Relaxed structures: CaFCl

One point defect at a time was put into CaFCl: F vacancy; Ca vacancy; H interstitial. The perfect cell has 24 atoms. Its lattice was held, and the atoms relaxed.

CaFCl (P63/mmc), relaxed in PBE+D3 (SIESTA):
{"group": "P6_3/mmc", "cell": {"a": 3.923, "c": 8.238}, "sites": [["Ca", "2c", "1/3", "2/3", 0.25], ["Cl", "2a", 0, 0, 0], ["F", "2d", "1/3", "2/3", 0.75]]}

A neutral F vacancy in CaFCl (P63/mmc), 24-atom cell, spin-polarized, relaxed in PBE (our DFT code):
{"group": "P-6m2", "cell": {"a": 7.852, "c": 8.414}, "sites": [["Ca", "1b", 0, 0, 0.5], ["Ca", "1e", "2/3", "1/3", 0], ["Ca", "3j", 0.1669, 0.3337, 0], ["Ca", "3k", 0.002, 0.501, 0.5], ["Cl", "2h", "1/3", "2/3", 0.2543], ["Cl", "6n", 0.3261, 0.163, 0.2455], ["F", "1f", "2/3", "1/3", 0.5], ["F", "3j", 0.5003, 0.0005, 0], ["F", "3k", 0.166, 0.332, 0.5]]}

A neutral F vacancy in CaFCl (P63/mmc), 24-atom cell, spin-polarized, relaxed in PBE+D3 (SIESTA) (doubtful):
{"group": "P-6m2", "cell": {"a": 7.847, "c": 8.238}, "sites": [["Ca", "1b", 0, 0, 0.5], ["Ca", "1e", "2/3", "1/3", 0], ["Ca", "3j", 0.1673, 0.3345, 0], ["Ca", "3k", 0.0024, 0.5012, 0.5], ["Cl", "2h", "1/3", "2/3", 0.2548], ["Cl", "6n", 0.3239, 0.162, 0.2449], ["F", "1f", "2/3", "1/3", 0.5], ["F", "3j", 0.5009, 0.0017, 0], ["F", "3k", 0.1659, 0.3319, 0.5]]}

A neutral Ca vacancy in CaFCl (P63/mmc), 24-atom cell, spin-polarized, relaxed in PBE (our DFT code):
{"group": "P-6m2", "cell": {"a": 7.852, "c": 8.414}, "sites": [["Ca", "1d", "1/3", "2/3", 0.5], ["Ca", "3j", 0.0063, 0.5032, 0], ["Ca", "3k", 0.3319, 0.166, 0.5], ["Cl", "2i", "2/3", "1/3", 0.2805], ["Cl", "6n", 0.1704, 0.3407, 0.2549], ["F", "1b", 0, 0, 0.5], ["F", "1c", "1/3", "2/3", 0], ["F", "3j", 0.3845, 0.1922, 0], ["F", "3k", 0.0042, 0.5021, 0.5]]}

A neutral Ca vacancy in CaFCl (P63/mmc), 24-atom cell, spin-polarized, relaxed in PBE+D3 (SIESTA):
{"group": "P-6m2", "cell": {"a": 7.847, "c": 8.238}, "sites": [["Ca", "1d", "1/3", "2/3", 0.5], ["Ca", "3j", 0.0051, 0.5026, 0], ["Ca", "3k", 0.3311, 0.1656, 0.5], ["Cl", "2i", "2/3", "1/3", 0.2756], ["Cl", "6n", 0.1693, 0.3386, 0.2534], ["F", "1b", 0, 0, 0.5], ["F", "1c", "1/3", "2/3", 0], ["F", "3j", 0.3765, 0.1883, 0], ["F", "3k", 0.0036, 0.5018, 0.5]]}

A neutral H interstitial in CaFCl (P63/mmc), 24-atom cell, spin-polarized, relaxed in PBE (our DFT code):
25
Lattice="0 -6.8002 3.9261 0 6.8002 3.9261 -8.4136 0 0" pbc="T T T"
Cl -8.386 -3.384 1.963
F -6.311 -1.12 1.963
H -3.985 -1.113 1.963
Ca -1.718 -1.122 1.963
Ca -6.309 1.148 1.963
F -2.144 1.106 1.963
Cl -8.386 -6.788 3.93
Ca -2.158 -4.516 3.936
Ca -6.296 -2.254 3.926
F -2.142 -2.235 3.893
Cl -8.386 0.012 3.923
F -6.366 2.303 3.886
Ca -2.158 2.284 3.916
Ca -6.296 4.546 3.926
F -6.366 -4.497 3.966
F -2.142 4.565 3.959
Cl -4.285 0.084 4.055
Cl -4.199 -3.388 5.889
Cl -0.118 -3.392 5.889
F -6.369 -1.169 5.889
Ca -2.163 -1.132 5.889
Ca -6.283 1.145 5.889
F -2.049 1.146 5.889
Cl -4.284 3.268 5.889
Cl -4.285 0.084 7.724

A neutral H interstitial in CaFCl (P63/mmc), 24-atom cell, spin-polarized, relaxed in PBE+D3 (SIESTA):
25
Lattice="0 -6.7953 3.9233 0 6.7953 3.9233 -8.2375 0 0" pbc="T T T"
Cl -8.219 0.009 0.007
Cl -8.219 -3.378 1.962
F -6.184 -1.121 1.962
H -3.981 -1.122 1.962
Ca -1.751 -1.119 1.962
Ca -6.141 1.149 1.962
F -2.111 1.116 1.962
Ca -2.076 -4.514 3.928
Ca -6.14 -2.255 3.928
F -2.11 -2.237 3.897
Cl -8.219 0.009 3.916
F -6.24 2.296 3.89
Ca -2.076 2.281 3.918
Ca -6.14 4.54 3.918
F -2.11 4.559 3.95
F -6.24 -4.499 3.956
Cl -4.178 0.089 4.057
Cl -4.128 -3.383 5.885
Cl -0.096 -3.385 5.885
F -6.241 -1.157 5.885
Ca -2.081 -1.126 5.885
Ca -6.188 1.146 5.885
F -1.982 1.144 5.885
Cl -4.178 3.255 5.885
Cl -4.178 0.089 7.713
